Relaxed structures from a DFT study of WF6 adsorbed on GaN(0001), with NH2 on three in four of the top Ga atoms and NH3 on the rest

They can include metastable forms and reference structures, such as a clean host or a free molecule. Learned potentials proposed many of the starting structures, and made any amorphous part.

A slab (F6Ga48H36N60W), relaxed in r2SCAN+rVV10 with the first 57 atoms held:
151
Lattice="11.0056 0 0 -5.5028 9.5311 0 0 0 33" pbc="T T F"
H 1.828 0.011 5
H -0.904 1.588 5
H 1.828 3.165 5
H 7.331 3.188 5
H 4.598 4.766 5
H 7.33 6.342 5
H 1.827 6.365 5
H -0.904 7.942 5
H 1.828 9.52 5
N 7.339 0.003 6.02
N 4.586 1.588 5.954
N 10.085 1.588 6.02
N 1.836 3.18 6.02
N 7.339 3.174 6.02
N -0.917 4.766 5.954
N 4.582 4.766 6.02
N -3.667 6.357 6.02
N 1.836 6.351 6.02
N -0.921 7.942 6.02
N 4.586 7.943 5.954
N -3.667 9.528 6.02
Ga 3.708 0.068 6.603
Ga 0.917 1.588 6.64
Ga 6.341 1.589 6.604
Ga 3.708 3.109 6.603
Ga -1.795 3.245 6.604
Ga 0.839 4.766 6.603
Ga 6.42 4.766 6.64
Ga -1.795 6.286 6.603
Ga 3.708 6.422 6.603
Ga 0.917 7.943 6.64
Ga 6.342 7.943 6.603
Ga 3.708 9.463 6.604
N 3.668 0 8.56
N 9.171 0 8.56
N 0.917 1.589 8.56
N 6.42 1.589 8.56
N -1.834 3.177 8.56
N 3.668 3.177 8.56
N 0.917 4.766 8.56
N 6.42 4.766 8.56
N -1.834 6.354 8.56
N 3.668 6.354 8.56
N -4.586 7.943 8.56
N 0.917 7.943 8.56
Ga 1.834 0 9.198
Ga 7.337 0 9.198
Ga -0.917 1.589 9.198
Ga 4.586 1.589 9.198
Ga 1.834 3.177 9.198
Ga 7.337 3.177 9.198
Ga -0.917 4.766 9.198
Ga 4.586 4.766 9.198
Ga -3.668 6.354 9.198
Ga 1.834 6.354 9.198
Ga -0.917 7.943 9.198
Ga 4.586 7.943 9.198
N 1.834 0.009 11.148
N -0.905 1.586 11.137
N 1.833 3.174 11.144
N 7.337 3.183 11.13
N -0.912 4.768 11.149
N 4.588 4.758 11.143
N 1.829 6.354 11.141
N 7.333 6.355 11.137
N -0.914 7.945 11.138
N 4.586 7.94 11.139
N 1.83 9.527 11.133
N 4.583 1.593 11.15
Ga 9.167 0.002 11.771
Ga 0.921 1.595 11.816
Ga 6.428 1.592 11.776
Ga 3.66 3.179 11.803
Ga 9.17 3.169 11.768
Ga 0.927 4.761 11.794
Ga 6.423 4.767 11.796
Ga 3.666 6.348 11.777
Ga -1.84 6.362 11.781
Ga -4.584 7.947 11.784
Ga 0.916 7.943 11.801
Ga -1.831 9.528 11.791
N 9.166 0.004 13.703
N 6.435 1.597 13.71
N 9.169 3.164 13.7
N 6.428 4.769 13.728
N 3.665 6.347 13.711
N -1.846 6.362 13.724
N 0.915 7.942 13.735
N -4.588 7.954 13.731
N -1.824 9.524 13.74
N 0.924 1.603 13.771
N 3.646 3.177 13.765
N 0.928 4.757 13.757
Ga 4.602 1.586 14.304
Ga -0.929 4.761 14.264
Ga 4.573 7.943 14.289
Ga 1.844 0.002 14.392
Ga 10.08 1.585 14.382
Ga 7.344 3.186 14.384
Ga 4.596 4.773 14.387
Ga 1.843 6.367 14.406
Ga 7.324 6.359 14.395
Ga -0.908 7.928 14.405
Ga 1.834 9.53 14.382
Ga 1.818 3.187 14.455
N -1.011 4.719 16.227
N 7.237 0.063 16.291
N 2.007 0.16 16.274
N 10.08 1.435 16.273
N 4.841 1.618 16.274
N 7.503 3.308 16.29
N 4.733 4.663 16.273
N 1.927 6.485 16.295
N 7.133 6.459 16.289
N -0.841 7.737 16.301
N 4.468 7.949 16.274
H 5.717 1.08 16.486
H 2.135 2.04 16.525
N 2.063 3.078 16.521
H 3.037 3.389 16.529
H -1.916 4.26 16.485
H 5.514 5.274 16.526
H 3.569 7.488 16.531
H 4.948 2.605 16.558
H -0.247 4.19 16.637
H -0.935 5.676 16.589
H 1.001 6.763 16.623
H -3.655 7.383 16.643
H 4.48 8.932 16.59
H 8.096 0.466 16.657
H -0.022 1.647 16.674
H 9.445 2.076 16.735
H 7.49 2.39 16.725
H 6.678 3.766 16.669
H 5.253 7.417 16.658
H -1.734 7.567 16.745
H 1.738 8.643 16.654
H -2.727 9.167 16.671
H 4.063 1.234 16.8
H 3.957 5.06 16.787
H 2.097 5.6 16.757
H -0.364 8.466 16.82
H 1.204 0.048 16.88
H 7.623 5.778 16.856
F 0.594 4.495 18.348
F 0.816 1.758 18.481
F 2.97 4.677 18.496
F 3.218 2.002 18.569
W 1.855 3.243 18.937
F 0.612 3.219 20.318
F 2.902 3.361 20.462

A slab (F6Ga48H36N60W), relaxed in r2SCAN+rVV10 with the first 57 atoms held:
151
Lattice="11.0056 0 0 -5.5028 9.5311 0 0 0 33" pbc="T T F"
H 1.828 0.011 5
H -0.904 1.588 5
H 1.828 3.165 5
H 7.331 3.188 5
H 4.598 4.766 5
H 7.33 6.342 5
H 1.827 6.365 5
H -0.904 7.942 5
H 1.828 9.52 5
N 7.339 0.003 6.02
N 4.586 1.588 5.954
N 10.085 1.588 6.02
N 1.836 3.18 6.02
N 7.339 3.174 6.02
N -0.917 4.766 5.954
N 4.582 4.766 6.02
N -3.667 6.357 6.02
N 1.836 6.351 6.02
N -0.921 7.942 6.02
N 4.586 7.943 5.954
N -3.667 9.528 6.02
Ga 3.708 0.068 6.603
Ga 0.917 1.588 6.64
Ga 6.341 1.589 6.604
Ga 3.708 3.109 6.603
Ga -1.795 3.245 6.604
Ga 0.839 4.766 6.603
Ga 6.42 4.766 6.64
Ga -1.795 6.286 6.603
Ga 3.708 6.422 6.603
Ga 0.917 7.943 6.64
Ga 6.342 7.943 6.603
Ga 3.708 9.463 6.604
N 3.668 0 8.56
N 9.171 0 8.56
N 0.917 1.589 8.56
N 6.42 1.589 8.56
N -1.834 3.177 8.56
N 3.668 3.177 8.56
N 0.917 4.766 8.56
N 6.42 4.766 8.56
N -1.834 6.354 8.56
N 3.668 6.354 8.56
N -4.586 7.943 8.56
N 0.917 7.943 8.56
Ga 1.834 0 9.198
Ga 7.337 0 9.198
Ga -0.917 1.589 9.198
Ga 4.586 1.589 9.198
Ga 1.834 3.177 9.198
Ga 7.337 3.177 9.198
Ga -0.917 4.766 9.198
Ga 4.586 4.766 9.198
Ga -3.668 6.354 9.198
Ga 1.834 6.354 9.198
Ga -0.917 7.943 9.198
Ga 4.586 7.943 9.198
N 1.836 0.003 11.145
N -0.912 1.585 11.138
N 4.586 1.586 11.146
N 1.829 3.172 11.136
N 7.337 3.182 11.137
N -0.919 4.766 11.146
N 4.592 4.765 11.136
N 1.831 6.36 11.136
N 7.334 6.354 11.144
N -0.915 7.94 11.145
N 4.587 7.945 11.146
N 1.829 9.528 11.138
Ga 9.164 0.004 11.783
Ga 0.916 1.587 11.804
Ga 6.427 1.592 11.782
Ga 3.664 3.181 11.774
Ga 9.171 3.169 11.782
Ga 0.923 4.767 11.777
Ga 6.422 4.766 11.801
Ga 3.666 6.35 11.775
Ga -1.839 6.356 11.792
Ga -4.582 7.946 11.792
Ga 0.917 7.944 11.805
Ga -1.833 9.526 11.792
N 9.155 0.005 13.724
N 0.917 1.586 13.743
N 6.432 1.6 13.723
N 3.661 3.183 13.711
N 9.175 3.162 13.723
N 0.927 4.767 13.715
N 6.424 4.767 13.739
N -1.844 6.35 13.745
N 3.664 6.347 13.713
N 0.915 7.943 13.744
N -4.584 7.954 13.747
N -1.825 9.524 13.746
Ga 4.592 1.603 14.285
Ga -0.908 4.753 14.287
Ga 4.571 7.941 14.288
Ga 1.844 0.014 14.406
Ga 7.322 0.003 14.401
Ga 10.093 1.575 14.4
Ga 1.832 3.179 14.392
Ga 7.346 3.188 14.399
Ga 4.585 4.762 14.379
Ga 1.838 6.354 14.395
Ga 7.32 6.355 14.404
Ga -0.91 7.927 14.405
N 7.173 0.075 16.314
N 1.986 0.164 16.309
N 10.103 1.418 16.314
N 4.637 1.701 16.277
N 1.728 3.196 16.302
N 7.471 3.285 16.313
N -0.852 4.663 16.278
N 4.609 4.688 16.29
N 1.902 6.43 16.309
N 7.121 6.394 16.306
N -0.853 7.729 16.308
N 4.462 7.949 16.28
H 4.679 2.704 16.54
H -0.006 4.119 16.538
H 3.569 7.49 16.544
H 5.476 1.189 16.596
H 3.776 1.286 16.645
H 1.844 2.222 16.589
H -1.718 4.195 16.592
H 5.404 5.272 16.563
H -0.778 5.613 16.65
H 1.003 6.83 16.59
H 4.488 8.936 16.587
H 8.03 0.455 16.709
H -0.071 1.875 16.679
H 9.345 1.972 16.704
H 7.366 2.357 16.714
H 2.539 3.658 16.704
H 6.663 3.784 16.673
H 3.809 5.195 16.658
H 1.874 5.497 16.71
H -3.671 7.294 16.718
H 5.243 7.413 16.665
H -1.75 7.475 16.703
H 1.645 8.659 16.683
H -2.859 9.037 16.709
H 1.118 0.099 16.828
H 7.62 5.68 16.826
H -0.49 8.52 16.828
F 5.527 3.512 19.021
F 5.128 6.103 19.008
F 3.098 4.477 19.05
W 4.606 4.699 20.081
F 6.114 4.936 21.108
F 4.072 3.311 21.161
F 3.696 5.874 21.165
